Relaxed structures from a DFT study of the reaction Ru(acac)2(CO)2* + H* → Ru(acac)(CO)2* + Hacac* on Ru(0001) precovered with 5.0 H per nm²

They can include metastable forms and reference structures, such as a clean host or a free molecule. Learned potentials proposed many of the starting structures, and made any amorphous part.

A slab (H8Ru100), relaxed in rev-vdW-DF2 with the first 50 atoms held:
108
Lattice="13.5531 0 0 -6.7765 11.7373 0 0 0 27.5" pbc="T T F"
Ru 0 1.565 6
Ru 2.711 1.565 6
Ru 5.421 1.565 6
Ru 8.132 1.565 6
Ru 10.842 1.565 6
Ru -1.355 3.912 6
Ru 1.355 3.912 6
Ru 4.066 3.912 6
Ru 6.777 3.912 6
Ru 9.487 3.912 6
Ru -2.711 6.26 6
Ru 0 6.26 6
Ru 2.711 6.26 6
Ru 5.421 6.26 6
Ru 8.132 6.26 6
Ru -4.066 8.607 6
Ru -1.355 8.607 6
Ru 1.355 8.607 6
Ru 4.066 8.607 6
Ru 6.776 8.607 6
Ru -5.421 10.955 6
Ru -2.711 10.955 6
Ru 0 10.955 6
Ru 2.711 10.955 6
Ru 5.421 10.955 6
Ru 1.355 0.782 8.138
Ru 4.066 0.782 8.138
Ru 6.777 0.782 8.138
Ru 9.487 0.782 8.138
Ru 12.198 0.782 8.138
Ru 0 3.13 8.138
Ru 2.711 3.13 8.138
Ru 5.421 3.13 8.138
Ru 8.132 3.13 8.138
Ru 10.843 3.13 8.138
Ru -1.355 5.477 8.138
Ru 1.355 5.477 8.138
Ru 4.066 5.477 8.138
Ru 6.777 5.477 8.138
Ru 9.487 5.477 8.138
Ru -2.711 7.825 8.138
Ru 0 7.825 8.138
Ru 2.711 7.825 8.138
Ru 5.421 7.825 8.138
Ru 8.132 7.825 8.138
Ru -4.066 10.172 8.138
Ru -1.355 10.172 8.138
Ru 1.355 10.172 8.138
Ru 4.066 10.172 8.138
Ru 6.777 10.172 8.138
Ru 0.001 1.559 10.264
Ru 2.711 1.566 10.272
Ru 5.422 1.564 10.269
Ru 8.131 1.565 10.271
Ru 10.843 1.559 10.262
Ru -1.353 3.911 10.275
Ru 1.358 3.909 10.268
Ru 4.066 3.913 10.27
Ru 6.777 3.912 10.268
Ru 9.488 3.91 10.269
Ru -2.712 6.259 10.278
Ru 0.002 6.26 10.278
Ru 2.715 6.258 10.265
Ru 5.42 6.258 10.27
Ru 8.129 6.261 10.269
Ru -4.068 8.609 10.273
Ru -1.355 8.606 10.279
Ru 1.356 8.606 10.278
Ru 4.069 8.608 10.269
Ru 6.77 8.61 10.263
Ru -5.427 10.959 10.265
Ru -2.715 10.958 10.268
Ru 0.001 10.957 10.266
Ru 2.715 10.955 10.27
Ru 5.428 10.958 10.264
Ru 1.36 0.783 12.332
Ru 4.07 0.796 12.335
Ru 6.776 0.798 12.335
Ru 9.479 0.798 12.333
Ru 12.194 0.788 12.329
Ru 0.019 3.101 12.35
Ru 2.728 3.123 12.336
Ru 5.423 3.129 12.331
Ru 8.119 3.125 12.334
Ru 10.832 3.1 12.349
Ru 4.083 5.467 12.337
Ru 6.766 5.467 12.334
Ru 5.433 7.811 12.334
Ru 8.099 7.827 12.348
Ru -4.083 10.198 12.348
Ru 4.085 10.181 12.348
Ru 6.779 10.168 12.329
Ru -1.354 5.454 12.406
Ru 1.395 5.454 12.376
Ru 9.444 5.455 12.378
Ru -2.73 7.836 12.406
Ru 0.001 7.823 12.405
Ru 2.746 7.807 12.376
Ru -1.358 10.216 12.375
Ru 1.36 10.208 12.373
H 0.03 4.651 13.424
H 10.816 4.653 13.421
H -1.362 7.038 13.433
H 1.405 7.019 13.427
H 9.437 7.041 13.424
H -2.735 9.435 13.425
H 0.003 9.441 13.423
H 2.757 9.414 13.416
